Relaxed point defects in Hf9Si4Ge (I4/mcm)

Each is one defect in a periodic cell, named by the atoms that it adds and removes. Nearby atoms may have rearranged, and its site needn't be the most stable one. Unless it was free, the lattice is the bulk crystal's, which may come from another functional.

One interstitial O atom (Ge2Hf18OSi8), relaxed in r2SCAN with the lattice free:
29
Lattice="-6.7696 -0.0079 0 -0.0079 -6.7696 0 10.1663 10.1663 11.5026" pbc="T T T"
Hf -3.388 -3.387 0.004
Hf 0.001 0.002 0.004
Hf -1.166 -4.546 1.848
Hf 1.16 -2.22 1.848
Hf -2.305 -1.081 1.869
Hf -4.463 1.077 1.869
Si -3.388 -3.387 3.023
Si 0.001 0.002 3.023
O -0.003 -3.383 3.107
Hf -1.097 -2.289 4.505
Hf 2.369 -1.011 4.487
Hf -2.367 1.014 4.487
Hf 1.099 2.292 4.505
Ge 0.001 0.002 5.763
Ge 3.39 3.39 5.763
Hf 5.729 2.348 7.026
Hf 1.051 4.432 7.026
Hf 2.342 1.05 7.057
Hf 4.438 5.731 7.057
Si 3.39 3.39 8.493
Si 6.779 6.779 8.493
Hf 7.903 2.266 9.591
Hf 5.647 4.522 9.591
Hf 2.272 5.654 9.602
Hf 4.515 7.897 9.602
Si 7.641 4.26 11.452
Si 4.273 5.896 11.486
Si 9.284 7.662 11.486
Si 5.916 9.298 11.452
